Relaxed point defects in BiInO4 (P2/c)

Each is one defect in a periodic cell, named by the atoms that it adds and removes. Nearby atoms may have rearranged, and its site needn't be the most stable one. Unless it was free, the lattice is the bulk crystal's, which may come from another functional.

O in place of one Bi atom (Bi11In12O49, charge +1, atomic moments summing to 1.6 μB), loosely relaxed in r2SCAN:
72
Lattice="5.048 -5.8763 -5.4437 5.048 5.8763 -5.4437 4.7427 0 10.7378" pbc="T T T"
O 8.679 0.387 -7.792
Bi 10.039 -1.061 -6.898
In 7.537 1.92 -6.805
O 11.077 0.624 -6.008
O 6.416 -2.32 -5.943
O 6.372 3.483 -5.879
O 6.197 0.554 -5.817
O 8.913 -0.59 -5.127
O 8.683 2.332 -5.042
In 7.501 -1.837 -4.188
Bi 9.991 1.015 -4.172
O 5.024 -4.136 -4.091
Bi 5.022 1.04 -4.1
In 7.506 3.941 -4.125
O 5.893 -3.403 -3.372
O 11.106 -0.584 -3.2
O 6.334 2.333 -3.181
O 6.089 5.302 -3.224
O 6.151 -0.566 -3.137
O 8.533 -2.378 -2.399
O 8.815 0.544 -2.423
O 3.849 0.554 -2.382
O 3.637 -2.321 -2.257
O 3.692 3.486 -2.329
O 8.634 3.505 -2.342
Bi 9.905 -1.063 -1.481
In 7.471 -3.967 -1.409
Bi 4.981 -1.019 -1.4
In 2.507 1.924 -1.403
In 7.448 1.885 -1.419
O 11.195 -2.372 -0.566
O 6.29 -2.361 -0.534
O 11.102 0.522 -0.477
O 6.28 3.522 -0.505
O 1.382 0.391 -0.407
O 6.078 0.566 -0.411
O 3.792 -0.585 0.322
O 8.771 -0.59 0.273
O 13.805 -0.6 0.344
O 8.596 2.331 0.329
O 8.554 -3.548 0.372
O 3.546 2.329 0.436
In 12.359 -1.9 1.193
Bi 9.908 1.018 1.229
In 7.394 -1.907 1.279
Bi 4.87 1.017 1.315
In 7.399 3.911 1.274
O 11.172 -3.526 2.123
O 11.253 2.319 2.092
O 6.235 -3.546 2.188
O 11 -0.581 2.217
O 6.186 2.328 2.208
O 6.007 -0.588 2.275
O 3.652 0.51 3.012
O 8.701 0.557 2.951
O 8.52 3.501 3.037
O 8.753 -5.249 3.103
O 8.498 -2.365 3.087
Bi 9.812 -1.021 3.94
In 7.327 -3.976 3.975
Bi 4.877 -1.065 4.029
In 7.335 1.885 3.958
Bi 9.766 4.815 4.038
O 6.254 -2.373 4.945
O 5.963 0.548 4.964
O 3.682 -0.58 5.745
O 8.643 -0.571 5.681
O 8.456 2.328 5.715
O 8.901 -3.402 5.924
In 7.275 -1.823 6.738
Bi 4.805 1.014 6.732
O 5.867 -0.59 7.697

O in place of one Bi atom (Bi11In12O49, charge +3, atomic moments summing to 1.7 μB), loosely relaxed in r2SCAN:
72
Lattice="5.048 -5.8763 -5.4437 5.048 5.8763 -5.4437 4.7427 0 10.7378" pbc="T T T"
O 8.756 0.303 -7.856
Bi 10.03 -1.004 -6.915
In 7.54 1.63 -6.825
O 6.575 3.516 -6.092
O 11.123 0.63 -5.924
O 6.305 -2.398 -5.794
O 6.122 0.505 -5.752
O 8.702 2.35 -5.189
O 8.892 -0.556 -5.131
O 4.427 -5.104 -4.666
Bi 9.946 1.034 -4.177
In 7.537 3.914 -4.217
In 7.512 -1.768 -4.149
Bi 4.965 1.047 -4.035
O 6.344 2.364 -3.239
O 6.198 -0.497 -3.079
O 11.119 -0.504 -3.136
O 6.397 5.399 -3.079
O 5.328 -3.264 -3.007
O 4.284 -2.603 -2.573
O 8.512 -2.35 -2.357
O 8.798 0.577 -2.421
O 8.62 3.552 -2.392
O 3.801 0.469 -2.326
O 3.755 3.394 -2.303
Bi 9.891 -1.043 -1.431
In 7.47 1.976 -1.438
In 7.498 -3.936 -1.292
Bi 5.124 -0.885 -1.276
In 2.504 1.916 -1.305
O 11.262 -2.296 -0.503
O 11.006 0.556 -0.46
O 6.26 3.578 -0.505
O 6.33 -2.312 -0.447
O 1.32 0.331 -0.359
O 6.101 0.724 -0.353
O 13.629 -0.465 0.128
O 8.717 -0.535 0.291
O 8.632 -3.455 0.411
O 3.824 -0.523 0.356
O 8.578 2.397 0.36
O 3.447 2.322 0.552
In 7.425 -1.853 1.35
In 12.319 -1.909 1.342
Bi 9.847 1.044 1.264
In 7.368 3.999 1.27
Bi 4.883 1.111 1.386
O 6.176 -3.484 2.115
O 11.362 2.287 2.09
O 11.185 -3.546 2.219
O 10.933 -0.575 2.252
O 6.021 -0.51 2.292
O 6.168 2.445 2.267
O 8.786 -5.319 3.003
O 8.689 0.574 3.018
O 8.563 3.479 2.998
O 8.464 -2.405 3.141
O 3.715 0.605 3.102
In 7.208 -4.103 3.801
Bi 9.888 4.765 3.848
Bi 9.776 -1.066 3.979
Bi 4.866 -1.038 4.003
In 7.331 1.939 3.991
O 6.171 -2.44 4.834
O 6.035 0.537 4.983
O 8.533 -4.055 5.65
O 3.724 -0.552 5.746
O 8.506 2.421 5.73
O 8.659 -0.689 5.777
In 7.169 -1.902 6.568
Bi 4.858 1.056 6.692
O 5.993 -0.572 7.623

O in place of one Bi atom (Bi11In12O49, charge -1), relaxed in r2SCAN:
72
Lattice="5.048 -5.8763 -5.4437 5.048 5.8763 -5.4437 4.7427 0 10.7378" pbc="T T T"
O 8.809 0.505 -7.745
Bi 10.061 -0.959 -6.971
In 7.578 1.889 -6.795
O 6.397 -2.32 -5.917
O 6.353 3.485 -5.878
O 6.181 0.552 -5.821
O 11.155 0.596 -5.823
O 8.921 -0.573 -5.118
O 8.65 2.362 -4.995
In 7.544 -1.822 -4.207
O 5.02 -4.242 -4.099
Bi 5.024 1.039 -4.097
Bi 9.951 1.027 -4.127
In 7.443 4.022 -4.111
O 5.86 -3.498 -3.405
O 6.139 -0.604 -3.157
O 6.321 2.344 -3.185
O 11.053 -0.592 -3.136
O 6.395 5.387 -2.956
O 8.483 -2.42 -2.399
O 3.864 0.55 -2.374
O 8.73 0.516 -2.411
O 8.711 3.475 -2.362
O 3.652 -2.321 -2.276
O 3.694 3.484 -2.315
In 7.438 -4.095 -1.453
Bi 9.834 -1.093 -1.447
Bi 4.993 -1.027 -1.396
In 2.47 1.89 -1.399
In 7.436 1.968 -1.412
O 6.278 -2.411 -0.569
O 11.129 -2.4 -0.537
O 10.94 0.576 -0.512
O 6.232 3.543 -0.47
O 1.232 0.511 -0.45
O 6.1 0.579 -0.445
O 13.439 -0.486 0.049
O 8.566 -3.557 0.305
O 8.706 -0.606 0.301
O 3.864 -0.609 0.358
O 8.571 2.349 0.354
O 3.502 2.275 0.467
In 12.397 -1.851 1.213
In 7.394 -2.004 1.272
Bi 4.927 1.025 1.293
Bi 9.862 1.026 1.253
In 7.394 3.991 1.272
O 11.19 -3.513 2.096
O 11.286 2.277 2.079
O 6.228 -3.56 2.241
O 6.083 -0.607 2.244
O 10.926 -0.609 2.185
O 6.218 2.349 2.192
O 8.681 -5.283 2.921
O 8.689 0.58 2.991
O 8.559 3.543 3.012
O 8.513 -2.411 3.111
O 3.845 0.573 3.056
Bi 9.798 -1.028 3.939
In 7.356 -4.097 4.003
Bi 4.955 -1.092 3.994
In 7.354 1.969 3.957
Bi 9.778 4.917 4.07
O 6.307 -2.418 4.943
O 6.059 0.519 4.955
O 3.738 -0.592 5.683
O 8.652 -0.603 5.7
O 8.472 2.348 5.729
O 8.914 -3.497 5.941
In 7.248 -1.824 6.75
Bi 4.84 1.028 6.672
O 5.875 -0.57 7.664

O in place of one Bi atom (Bi11In12O49, charge -3), loosely relaxed in r2SCAN:
72
Lattice="5.048 -5.8763 -5.4437 5.048 5.8763 -5.4437 4.7427 0 10.7378" pbc="T T T"
O 8.652 0.361 -7.703
Bi 10.013 -0.953 -6.924
In 7.582 1.87 -6.779
O 6.464 -2.287 -5.994
O 6.168 0.553 -5.807
O 11.121 0.598 -5.783
O 6.3 3.443 -5.839
O 8.918 -0.611 -5.034
O 8.643 2.349 -4.983
In 7.489 -1.879 -4.2
O 5.033 -4.151 -4.101
Bi 9.935 1.032 -4.069
Bi 5.022 1.08 -4.095
In 7.411 4.1 -4.133
O 5.88 -3.351 -3.315
O 6.149 -0.556 -3.162
O 6.318 2.395 -3.191
O 11.05 -0.601 -3.109
O 6.431 5.457 -2.854
O 8.462 -2.442 -2.406
O 3.873 0.547 -2.387
O 8.716 0.529 -2.374
O 3.754 3.435 -2.358
O 8.695 3.479 -2.404
O 3.589 -2.294 -2.201
In 7.335 -4.162 -1.579
Bi 9.802 -1.128 -1.422
Bi 5.009 -1.037 -1.406
In 2.468 1.872 -1.416
In 7.432 2 -1.428
O 6.274 -2.427 -0.568
O 11.146 -2.393 -0.494
O 1.373 0.381 -0.494
O 6.097 0.604 -0.484
O 10.889 0.586 -0.509
O 6.21 3.547 -0.457
O 13.401 -0.414 -0.052
O 8.545 -3.592 0.233
O 8.665 -0.615 0.327
O 8.553 2.371 0.346
O 3.923 -0.645 0.381
O 3.504 2.245 0.455
In 12.43 -1.768 1.237
In 7.396 -2.081 1.273
Bi 4.96 1.031 1.281
Bi 9.824 1.031 1.265
In 7.394 4.023 1.272
O 11.2 -3.528 2.081
O 11.286 2.242 2.089
O 6.119 -0.619 2.215
O 10.858 -0.648 2.159
O 6.235 2.369 2.199
O 6.246 -3.592 2.313
O 8.71 -5.284 2.876
O 8.685 0.602 3.029
O 8.581 3.545 2.999
O 8.519 -2.43 3.113
O 3.895 0.581 3.055
Bi 9.78 -1.037 3.95
Bi 4.989 -1.13 3.969
In 7.355 2.003 3.975
Bi 9.823 4.924 4.023
In 7.457 -4.166 4.125
O 6.072 0.53 4.918
O 6.332 -2.443 4.951
O 3.743 -0.603 5.654
O 8.642 -0.558 5.707
O 8.476 2.401 5.734
O 8.922 -3.353 5.862
Bi 4.856 1.031 6.615
In 7.303 -1.882 6.747
O 5.877 -0.609 7.581

O in place of one Bi atom (Bi11In12O49, charge +2, atomic moments summing to 0.8 μB), loosely relaxed in r2SCAN:
72
Lattice="5.048 -5.8763 -5.4437 5.048 5.8763 -5.4437 4.7427 0 10.7378" pbc="T T T"
O 9.27 0.769 -9.975
O 8.651 0.286 -7.781
Bi 10.182 -1.081 -6.964
In 7.468 1.741 -6.746
O 11.108 0.661 -5.987
O 6.524 3.498 -6.026
O 6.294 -2.395 -5.775
O 6.152 0.475 -5.715
O 8.924 -0.55 -5.239
O 8.677 2.389 -5.136
In 7.562 -1.744 -4.197
Bi 9.957 1.039 -4.228
In 7.458 4.014 -4.161
Bi 4.989 1.011 -3.997
O 11.107 -0.512 -3.177
O 6.325 2.346 -3.176
O 6.169 5.331 -3.174
O 6.175 -0.577 -3.086
O 5.232 -3.331 -2.963
O 4.224 -2.622 -2.526
O 8.784 0.549 -2.473
O 8.538 -2.35 -2.398
O 8.661 3.534 -2.412
O 3.806 0.467 -2.301
O 3.674 3.447 -2.207
Bi 9.907 -1.042 -1.459
In 7.528 1.975 -1.418
In 7.526 -3.952 -1.343
Bi 5.118 -0.903 -1.254
In 2.429 1.853 -1.27
O 6.357 -2.334 -0.482
O 11.266 -2.292 -0.506
O 10.986 0.583 -0.511
O 1.224 0.413 -0.391
O 6.146 0.696 -0.367
O 6.316 3.518 -0.416
O 13.501 -0.426 0.147
O 8.741 -0.536 0.276
O 8.654 -3.45 0.36
O 3.888 -0.535 0.418
O 8.635 2.397 0.39
O 3.478 2.321 0.537
In 12.334 -1.957 1.344
In 7.444 -1.866 1.317
Bi 9.887 1.022 1.262
In 7.455 4.014 1.322
Bi 4.939 1.136 1.369
O 6.198 -3.494 2.079
O 11.375 2.271 2.096
O 11.183 -3.562 2.202
O 10.959 -0.59 2.259
O 6.084 -0.498 2.274
O 6.236 2.45 2.282
O 8.732 -5.321 2.908
O 8.742 0.599 3.038
O 8.488 -2.392 3.113
O 3.762 0.617 3.056
O 8.606 3.566 3.093
In 7.236 -4.09 3.773
Bi 9.946 4.892 3.914
Bi 9.785 -1.068 3.987
Bi 4.889 -1.025 3.956
In 7.385 1.963 4.008
O 6.199 -2.428 4.789
O 6.052 0.545 4.948
O 8.432 -4.037 5.69
O 3.718 -0.535 5.68
O 8.668 -0.701 5.786
O 8.513 2.38 5.781
In 7.163 -1.922 6.55
Bi 4.864 1.045 6.654
O 5.96 -0.597 7.565

O in place of one Bi atom (Bi11In12O49, charge +4, atomic moments summing to 2.4 μB), loosely relaxed in r2SCAN:
72
Lattice="5.048 -5.8763 -5.4437 5.048 5.8763 -5.4437 4.7427 0 10.7378" pbc="T T T"
O 8.721 0.355 -7.835
Bi 10.093 -1.065 -6.877
In 7.443 1.738 -6.792
O 11.086 0.648 -6
O 6.534 3.543 -6.029
O 6.293 -2.425 -5.775
O 6.15 0.486 -5.736
O 8.904 -0.57 -5.162
O 8.689 2.345 -5.187
O 4.411 -5.091 -4.674
In 7.518 -1.768 -4.155
Bi 9.951 1.032 -4.202
In 7.555 3.91 -4.177
Bi 4.982 1.036 -4.036
O 11.123 -0.507 -3.166
O 6.309 2.385 -3.199
O 6.2 -0.508 -3.069
O 6.333 5.416 -3.1
O 5.293 -3.279 -2.963
O 4.251 -2.623 -2.522
O 8.796 0.558 -2.452
O 8.527 -2.361 -2.379
O 8.611 3.532 -2.368
O 3.82 0.505 -2.319
O 3.67 3.527 -2.288
Bi 9.9 -1.045 -1.461
In 7.488 1.931 -1.427
In 7.517 -3.92 -1.297
Bi 5.115 -0.888 -1.269
In 2.503 1.924 -1.312
O 6.338 -2.313 -0.457
O 11.252 -2.325 -0.55
O 11.036 0.539 -0.479
O 6.283 3.52 -0.463
O 1.339 0.338 -0.338
O 6.122 0.688 -0.333
O 13.62 -0.451 0.133
O 8.773 -0.559 0.297
O 3.802 -0.523 0.349
O 8.629 -3.461 0.416
O 8.602 2.374 0.364
O 3.485 2.345 0.517
Bi 9.89 1.038 1.249
In 12.275 -1.954 1.27
In 7.423 -1.832 1.338
In 7.401 3.969 1.298
Bi 4.881 1.108 1.381
O 6.171 -3.481 2.084
O 11.37 2.325 2.077
O 11.175 -3.537 2.222
O 6.011 -0.508 2.301
O 11.054 -0.523 2.295
O 6.18 2.422 2.276
O 8.784 -5.301 3.015
O 8.733 0.556 3.004
O 8.588 3.466 3.019
O 8.474 -2.395 3.123
O 3.656 0.572 3.065
In 7.195 -4.08 3.778
Bi 9.877 4.79 3.859
Bi 9.802 -1.078 3.972
Bi 4.847 -1.041 4
In 7.35 1.895 3.981
O 6.159 -2.444 4.82
O 6.032 0.516 4.991
O 8.527 -4.047 5.648
O 8.498 2.393 5.737
O 8.677 -0.694 5.77
O 3.718 -0.555 5.752
In 7.142 -1.851 6.537
Bi 4.852 1.053 6.696
O 5.994 -0.55 7.645

O in place of one Bi atom (Bi11In12O49, charge -2, atomic moments summing to 0.9 μB), loosely relaxed in r2SCAN:
72
Lattice="5.048 -5.8763 -5.4437 5.048 5.8763 -5.4437 4.7427 0 10.7378" pbc="T T T"
O 8.718 0.424 -7.697
Bi 10.02 -0.958 -6.936
In 7.585 1.884 -6.774
O 6.457 -2.283 -5.98
O 6.171 0.555 -5.812
O 11.134 0.595 -5.793
O 6.311 3.444 -5.841
O 8.933 -0.606 -5.034
O 8.653 2.362 -4.97
In 7.504 -1.865 -4.195
O 5.027 -4.163 -4.098
Bi 9.949 1.027 -4.087
Bi 5.022 1.061 -4.096
In 7.419 4.057 -4.114
O 5.886 -3.4 -3.355
O 6.143 -0.581 -3.154
O 6.335 2.356 -3.187
O 11.062 -0.595 -3.102
O 6.395 5.412 -2.898
O 8.481 -2.432 -2.393
O 8.732 0.527 -2.37
O 3.872 0.552 -2.382
O 3.739 3.442 -2.354
O 8.703 3.481 -2.378
O 3.591 -2.285 -2.215
In 7.364 -4.127 -1.525
Bi 9.819 -1.106 -1.433
Bi 4.994 -1.029 -1.402
In 2.463 1.886 -1.422
In 7.429 1.985 -1.41
O 6.277 -2.412 -0.569
O 11.136 -2.392 -0.521
O 1.321 0.433 -0.5
O 6.1 0.586 -0.454
O 10.932 0.574 -0.501
O 6.222 3.548 -0.459
O 13.443 -0.461 -0.004
O 8.54 -3.583 0.256
O 8.695 -0.615 0.315
O 3.889 -0.623 0.374
O 3.516 2.268 0.446
O 8.564 2.356 0.357
In 12.419 -1.816 1.216
In 7.395 -2.041 1.272
Bi 4.934 1.029 1.288
Bi 9.855 1.029 1.257
In 7.395 4.008 1.272
O 11.185 -3.514 2.07
O 11.275 2.269 2.098
O 6.094 -0.616 2.23
O 10.9 -0.623 2.169
O 6.225 2.355 2.189
O 6.251 -3.585 2.289
O 8.701 -5.284 2.891
O 3.854 0.571 3.044
O 8.688 0.586 2.998
O 8.568 3.547 3.003
O 8.513 -2.414 3.113
Bi 9.795 -1.029 3.944
Bi 4.97 -1.106 3.979
In 7.36 1.985 3.956
Bi 9.818 4.919 4.035
In 7.427 -4.129 4.072
O 6.31 -2.432 4.937
O 6.055 0.528 4.915
O 3.728 -0.595 5.647
O 8.647 -0.581 5.697
O 8.457 2.359 5.731
O 8.907 -3.401 5.902
Bi 4.841 1.027 6.632
In 7.286 -1.864 6.739
O 5.859 -0.604 7.579

O in place of one In atom (Bi12In11O49, charge +1, atomic moments summing to 1.7 μB), loosely relaxed in r2SCAN:
72
Lattice="5.048 -5.8763 -5.4437 5.048 5.8763 -5.4437 4.7427 0 10.7378" pbc="T T T"
O 8.908 0.628 -7.866
Bi 10.006 -0.971 -6.809
In 7.562 1.904 -6.79
O 6.208 -2.507 -5.928
O 11.179 0.627 -5.903
O 6.342 3.507 -5.855
O 6.182 0.546 -5.843
O 8.801 -0.419 -5.21
O 8.75 2.487 -5.103
Bi 4.971 -4.861 -4.176
Bi 9.929 1.039 -4.182
Bi 4.981 1.072 -4.175
In 7.466 3.964 -4.089
O 6.824 -2.078 -3.637
O 6.126 -0.995 -3.158
O 11.101 -0.515 -3.177
O 6.407 2.199 -3.246
O 6.289 -3.315 -3.126
O 6.15 5.388 -3.136
O 4.001 0.51 -2.392
O 8.774 0.563 -2.406
O 8.796 -2.489 -2.349
O 3.653 -2.352 -2.305
O 3.716 3.549 -2.328
O 8.587 3.532 -2.336
Bi 9.932 -0.979 -1.449
In 2.635 1.895 -1.356
In 7.437 1.898 -1.385
In 7.545 -3.968 -1.332
Bi 4.901 -1.124 -1.25
O 6.387 -2.319 -0.52
O 11.226 -2.299 -0.536
O 11.05 0.6 -0.464
O 6.278 3.551 -0.525
O 6.069 0.521 -0.44
O 1.149 0.592 -0.412
O 13.679 -0.579 0.204
O 8.755 -0.53 0.291
O 8.643 -3.47 0.405
O 3.721 -0.535 0.363
O 3.627 2.364 0.385
O 8.549 2.373 0.356
In 12.324 -1.893 1.241
Bi 9.857 1.078 1.249
In 7.39 -1.868 1.288
Bi 4.888 1.103 1.297
In 7.376 4.008 1.257
O 6.188 -3.51 2.172
O 11.229 -3.54 2.213
O 5.999 -0.54 2.241
O 10.976 -0.546 2.227
O 6.219 2.386 2.191
O 11.165 2.359 2.178
O 8.714 -5.297 2.987
O 8.492 -2.33 3.043
O 3.731 0.585 3.031
O 8.662 0.599 2.975
O 8.521 3.533 3.009
In 7.308 -3.962 3.921
Bi 9.762 -0.986 3.91
In 7.296 1.956 3.947
Bi 9.819 4.825 3.925
Bi 4.852 -1.01 3.988
O 6.156 -2.332 4.886
O 5.991 0.59 4.961
O 8.458 -3.493 5.689
O 8.657 -0.576 5.693
O 3.709 -0.53 5.735
O 8.435 2.378 5.708
In 7.271 -1.922 6.658
Bi 4.86 1.042 6.723
O 5.981 -0.558 7.673

O in place of one In atom (Bi12In11O49, charge -1), loosely relaxed in r2SCAN:
72
Lattice="5.048 -5.8763 -5.4437 5.048 5.8763 -5.4437 4.7427 0 10.7378" pbc="T T T"
O 8.904 0.604 -7.851
Bi 10.054 -1.006 -6.82
In 7.569 1.915 -6.802
O 11.189 0.681 -5.996
O 6.376 3.523 -5.885
O 6.176 0.584 -5.843
O 6.309 -2.577 -5.672
O 8.899 -0.517 -5.178
O 8.642 2.348 -5.021
O 6.806 -2.389 -4.394
Bi 4.92 -4.923 -4.177
Bi 9.982 0.995 -4.206
In 7.519 3.991 -4.123
Bi 5.085 1.034 -4.05
O 6.146 -3.274 -3.413
O 11.142 -0.558 -3.181
O 6.274 2.478 -3.157
O 6.151 5.385 -3.159
O 6.24 -0.34 -2.966
O 8.672 -2.366 -2.377
O 3.801 0.54 -2.396
O 8.921 0.655 -2.371
O 8.628 3.554 -2.354
O 3.685 -2.34 -2.294
O 3.623 3.591 -2.248
In 7.523 -3.846 -1.467
Bi 9.908 -1.067 -1.48
In 7.443 1.883 -1.455
Bi 5.006 -0.989 -1.416
In 2.617 1.851 -1.319
O 6.277 -2.352 -0.52
O 11.244 -2.353 -0.514
O 11.066 0.524 -0.458
O 6.373 3.579 -0.54
O 1.147 0.542 -0.383
O 6.181 0.532 -0.362
O 13.673 -0.651 0.204
O 3.832 -0.584 0.321
O 8.779 -0.594 0.311
O 3.835 2.323 0.279
O 8.589 2.343 0.33
O 8.6 -3.506 0.373
Bi 9.866 1.017 1.245
In 12.314 -1.957 1.261
In 7.375 -1.896 1.261
Bi 4.959 1.041 1.308
In 7.397 3.938 1.277
O 6.217 -3.534 2.151
O 6.275 2.335 2.231
O 11.173 2.331 2.16
O 11.137 -3.505 2.297
O 6.037 -0.569 2.304
O 10.992 -0.578 2.253
O 8.708 -5.305 3.018
O 8.48 -2.354 3.046
O 3.733 0.588 3.022
O 8.684 0.568 2.993
O 8.544 3.501 3.034
In 7.266 -3.974 3.933
Bi 9.831 4.814 3.917
Bi 4.842 -1.009 4.029
Bi 9.764 -1.012 3.968
In 7.356 1.922 4.004
O 6.161 -2.333 4.904
O 5.984 0.588 4.992
O 8.425 -3.552 5.688
O 8.675 -0.596 5.745
O 3.713 -0.559 5.78
O 8.457 2.297 5.797
In 7.293 -1.93 6.68
Bi 4.826 1.06 6.737
O 5.948 -0.57 7.651

O in place of one In atom (Bi12In11O49, charge +2, atomic moments summing to 0.8 μB), loosely relaxed in r2SCAN:
72
Lattice="5.048 -5.8763 -5.4437 5.048 5.8763 -5.4437 4.7427 0 10.7378" pbc="T T T"
O 8.904 0.667 -7.888
Bi 9.96 -0.927 -6.843
In 7.552 1.906 -6.783
O 6.255 -2.485 -5.933
O 11.203 0.59 -5.915
O 6.36 3.529 -5.854
O 6.169 0.563 -5.832
O 8.758 -0.368 -5.247
O 8.747 2.515 -5.091
Bi 4.966 -4.848 -4.206
Bi 9.933 1.039 -4.188
Bi 4.975 1.101 -4.171
In 7.46 3.976 -4.079
O 6.852 -2.079 -3.691
O 6.38 -3.343 -3.221
O 6.177 -1.062 -3.197
O 11.068 -0.542 -3.205
O 6.397 2.216 -3.221
O 6.139 5.401 -3.137
O 4.036 0.513 -2.363
O 8.77 0.572 -2.427
O 3.706 3.567 -2.357
O 8.713 -2.453 -2.338
O 3.657 -2.36 -2.314
O 8.468 3.59 -2.25
Bi 9.893 -1.014 -1.472
In 7.555 -3.958 -1.356
In 2.64 1.92 -1.388
In 7.431 1.852 -1.38
Bi 4.88 -1.145 -1.225
O 6.335 -2.366 -0.495
O 11.212 -2.309 -0.541
O 11.026 0.576 -0.476
O 6.069 3.435 -0.455
O 6.107 0.459 -0.414
O 1.194 0.62 -0.414
O 13.696 -0.569 0.188
O 8.751 -0.534 0.301
O 8.528 2.384 0.345
O 3.926 2.494 0.259
O 8.621 -3.493 0.412
O 3.71 -0.472 0.384
In 12.297 -1.86 1.217
Bi 9.85 1.077 1.243
In 7.411 -1.894 1.288
Bi 4.983 1.033 1.339
In 7.372 4 1.27
O 6.169 -3.508 2.187
O 11.222 -3.519 2.208
O 10.986 -0.521 2.246
O 6.258 2.361 2.196
O 11.146 2.371 2.187
O 6.014 -0.603 2.277
O 8.724 -5.297 2.997
O 3.756 0.581 3.012
O 8.658 0.602 2.983
O 8.522 3.534 3.015
O 8.502 -2.342 3.062
In 7.296 -3.978 3.927
Bi 9.755 -0.973 3.912
Bi 9.827 4.825 3.915
Bi 4.844 -1.031 4.024
In 7.307 1.958 3.975
O 6.143 -2.359 4.898
O 5.99 0.573 4.976
O 8.445 -3.486 5.687
O 8.683 -0.588 5.726
O 3.694 -0.541 5.746
O 8.431 2.397 5.725
In 7.262 -1.922 6.659
Bi 4.855 1.046 6.728
O 5.997 -0.538 7.679

Bi in place of one O atom (Bi13In12O47, charge +1), loosely relaxed in r2SCAN:
72
Lattice="5.048 -5.8763 -5.4437 5.048 5.8763 -5.4437 4.7427 0 10.7378" pbc="T T T"
O 8.616 0.261 -7.688
Bi 10.107 -1.123 -6.907
In 7.38 1.797 -6.816
O 11.177 0.627 -6.115
O 6.517 3.598 -5.973
O 6.422 -2.35 -5.756
O 6.21 0.452 -5.668
O 8.781 2.353 -5.233
O 9.064 -0.59 -5.132
Bi 10.101 1.062 -4.291
In 7.536 -1.474 -4.131
In 7.548 3.661 -4.111
Bi 4.915 0.967 -3.986
Bi 4.398 -4.49 -3.88
O 11.229 -0.45 -3.229
O 6.419 2.128 -3.187
O 6.196 5.049 -3.219
O 5.92 -0.757 -3.107
O 3.689 -2.775 -2.605
O 8.805 0.516 -2.613
O 8.546 -2.308 -2.428
O 3.725 0.529 -2.35
O 3.814 3.404 -2.376
O 8.607 3.546 -2.29
Bi 9.976 -1.017 -1.557
In 7.561 1.844 -1.414
In 2.518 2 -1.447
Bi 4.754 -1.275 -1.31
In 7.728 -3.856 -1.109
O 11.252 -2.29 -0.567
O 10.961 0.612 -0.565
O 6.385 -2.436 -0.466
O 6.134 0.518 -0.53
O 1.249 0.629 -0.398
O 6.257 3.428 -0.404
O 8.719 -0.539 0.148
O 13.586 -0.453 0.252
O 3.64 2.333 0.456
O 8.459 2.262 0.451
O 8.749 -3.42 0.577
O 3.669 -0.375 0.779
In 12.364 -1.876 1.239
Bi 9.826 0.939 1.237
Bi 5.301 1.205 1.183
In 7.426 -1.803 1.261
In 7.526 4.022 1.29
Bi 2.207 0.956 1.551
O 11.213 2.186 2.039
O 11.207 -3.478 2.134
O 6.162 -3.411 2.133
O 10.88 -0.677 2.22
O 6.115 -0.439 2.256
O 6.234 2.561 2.346
O 8.769 -5.241 3.045
O 8.439 -2.268 3.04
O 8.739 0.6 3.049
O 3.871 0.776 3.112
O 8.614 3.575 3.081
In 7.231 -3.957 3.835
Bi 9.765 -1.078 4.024
Bi 4.867 -0.94 3.953
In 7.43 1.958 4.037
Bi 9.806 4.919 4.083
O 5.989 -2.343 4.858
O 6.018 0.618 4.984
O 8.271 -3.305 5.466
O 8.534 -0.523 5.668
O 3.681 -0.445 5.702
O 8.592 2.437 5.74
In 7.132 -1.888 6.595
Bi 4.915 1.005 6.77
O 5.915 -0.619 7.719

Bi in place of one O atom (Bi13In12O47, charge +3), loosely relaxed in r2SCAN:
72
Lattice="5.048 -5.8763 -5.4437 5.048 5.8763 -5.4437 4.7427 0 10.7378" pbc="T T T"
O 8.716 0.332 -7.915
Bi 9.945 -1.058 -6.863
In 7.32 1.577 -6.883
O 6.52 -2.386 -6.08
O 6.722 3.713 -6.05
O 10.944 0.701 -5.977
O 6.065 0.493 -5.643
O 8.618 2.392 -5.178
O 8.773 -0.562 -5.095
In 7.72 -2.26 -4.393
Bi 9.908 1.049 -4.162
Bi 4.936 -4.754 -4.095
Bi 4.7 1.242 -4.066
In 7.258 3.898 -3.949
O 6.401 -3.487 -3.253
O 11.042 -0.496 -3.183
O 6.474 2.082 -3.137
O 6.086 5.385 -3.09
O 3.7 -2.881 -2.571
O 3.867 3.289 -2.452
O 8.702 3.622 -2.416
O 8.41 -2.091 -2.307
O 8.713 0.603 -2.318
Bi 6.718 -0.541 -2.121
O 4.015 0.142 -2.125
In 7.424 -4.036 -1.451
In 2.526 1.713 -1.487
Bi 10.026 -1.015 -1.408
In 7.62 2.266 -1.278
Bi 4.003 -1.679 -0.976
O 6.123 -2.087 -0.659
O 11.184 -2.363 -0.47
O 11.007 0.61 -0.457
O 6.339 3.734 -0.46
O 1.125 0.597 -0.366
O 6.382 0.721 -0.446
O 3.857 2.217 0.14
O 8.695 -0.587 0.213
O 13.667 -0.478 0.198
O 8.527 -3.494 0.258
O 8.637 2.471 0.491
O 3.702 -0.568 0.714
In 7.402 -1.954 1.244
In 12.359 -1.794 1.272
Bi 5.091 1.012 1.252
Bi 9.768 0.967 1.298
In 7.443 4.114 1.318
O 6.176 -3.512 2.126
O 6.153 -0.537 2.222
O 11.059 2.295 2.153
O 6.15 2.495 2.206
O 10.907 -0.593 2.291
O 8.691 -5.295 2.909
O 8.587 -2.434 2.943
O 3.89 0.727 3.024
O 8.502 3.615 3.037
O 8.655 0.558 3.066
In 7.319 -3.974 3.901
In 7.329 1.998 3.932
Bi 9.816 4.888 3.949
Bi 4.931 -0.922 3.954
Bi 9.72 -1.11 4.053
O 6.168 -2.324 4.781
O 6.062 0.603 4.963
O 8.618 2.694 5.493
O 8.512 -3.428 5.58
O 3.695 -0.468 5.647
O 8.642 -0.671 5.836
In 7.151 -2.004 6.62
Bi 4.822 1.079 6.65
O 6.376 2.204 7.412
O 5.958 -0.557 7.665
